Relaxed structures: P63/mmc Cd(0001) on Fm-3m TiN(100)

6 cells of Cd(0001) on 5 of TiN(100), with [11-20] along [011]; the film is strained by +0.4% and −3.4% in the plane and +3.5% along its normal. The learned potential PET-MAD placed the film on the substrate, for up to three pairs of terminations. DFT then relaxed up to 6 Å on each side of the interface, with the rest of the substrate held and the rest of the film rigid, and the same atoms of each slab alone.

The strained slab of P63/mmc Cd(0001) alone (Cd30), relaxed in r2SCAN+rVV10:
30
Lattice="2.9929 0 0 0 14.9645 0 0 0 25.6" pbc="T T F"
Cd 1.492 1.017 7.251
Cd 2.988 3.511 7.266
Cd 1.492 6.005 7.251
Cd 2.988 8.5 7.265
Cd 1.492 10.993 7.254
Cd 2.988 13.488 7.267
Cd 2.992 0.156 10.041
Cd 1.496 2.648 10.031
Cd 2.992 5.143 10.043
Cd 1.496 7.636 10.029
Cd 2.992 10.131 10.043
Cd 1.496 12.625 10.032
Cd 1.498 0.993 12.802
Cd 0.002 3.487 12.802
Cd 1.498 5.981 12.802
Cd 0.002 8.476 12.802
Cd 1.498 10.97 12.802
Cd 0.002 13.464 12.802
Cd 0 0.133 15.62
Cd 1.496 2.627 15.62
Cd 0 5.121 15.62
Cd 1.496 7.615 15.62
Cd 0 10.109 15.62
Cd 1.496 12.603 15.62
Cd 1.486 1.032 18.5
Cd 2.982 3.526 18.5
Cd 1.486 6.02 18.5
Cd 2.982 8.514 18.5
Cd 1.486 11.008 18.5
Cd 2.982 13.503 18.5
